Relaxed structures from a DFT study of gaseous LaCl2(NCO); name: dichloro(isocyanato)lanthanum

They can include metastable forms and fragments. An ion may have rearranged or come apart. Learned potentials proposed many of the starting structures.

The neutral form of LaCl2(NCO) (1 C, 2 Cl, 1 La, 1 N and 1 O atoms, singlet), relaxed in ωB97X-D3(BJ):
6
pbc="F F F"
La 0.893 0.328 -0.935
Cl 0.015 1.137 -3.244
Cl 3.293 -0.646 -0.717
O -2.179 -0.493 2.494
C -1.408 -0.276 1.64
N -0.615 -0.05 0.763

The cation of LaCl2(NCO) (1 C, 2 Cl, 1 La, 1 N and 1 O atoms, charge +1, doublet), relaxed in ωB97X-D3(BJ):
6
pbc="F F F"
La 1.287 1.106 -0.974
Cl 0.612 0.384 -3.275
Cl 1.675 -0.962 0.563
O -1.911 -0.839 1.882
C -1.203 -0.199 1.242
N -0.46 0.509 0.562

The anion of LaCl2(NCO) (1 C, 2 Cl, 1 La, 1 N and 1 O atoms, charge -1, doublet), relaxed in ωB97X-D3(BJ):
6
pbc="F F F"
La 0.699 -0.466 -1.176
Cl -0.047 0.975 -3.298
Cl 3.325 -0.685 -0.723
O -2.002 0.227 2.697
C -1.327 0.059 1.733
N -0.648 -0.11 0.767

The neutral form of LaCl(NCO) (1 C, 1 Cl, 1 La, 1 N and 1 O atoms, doublet), relaxed in ωB97X-D3(BJ):
5
pbc="F F F"
La -0.126 -1.925 -0.151
Cl 1.712 -2.622 1.505
O -0.603 2.695 -0.497
C -0.527 1.527 -0.45
N -0.456 0.326 -0.407

The cation of LaCl(NCO) (1 C, 1 Cl, 1 La, 1 N and 1 O atoms, charge +1, singlet), relaxed in ωB97X-D3(BJ):
5
pbc="F F F"
La -0.267 -1.935 -0.092
Cl 1.734 -2.326 1.348
O -0.452 2.596 -0.453
C -0.486 1.443 -0.417
N -0.53 0.222 -0.386

The anion of LaCl(NCO) (1 C, 1 Cl, 1 La, 1 N and 1 O atoms, charge -1, singlet), relaxed in ωB97X-D3(BJ):
5
pbc="F F F"
La -0.239 -1.84 -0.323
Cl 1.356 -3.32 1.17
O -0.417 2.909 -0.275
C -0.373 1.722 -0.283
N -0.327 0.529 -0.29
